Relaxed structures: bilayer NbOsS4

The layers stand free in vacuum.

One layer alone (2 Nb, 2 Os and 8 S atoms), relaxed in r2SCAN+rVV10:
12
Lattice="3.3994 0 0 0 11.3284 0 0 0 25.92" pbc="T T F"
S 0 3.569 14.252
S 0 9.036 14.252
S 1.7 0.665 14.522
S 1.7 6.347 14.672
Os 1.7 8.489 15.813
Nb 1.7 2.926 15.882
Nb 0 10.788 15.882
Os 0 5.225 15.953
S 0 7.367 17.094
S 0 1.721 17.243
S 1.7 4.678 17.513
S 1.7 10.145 17.513
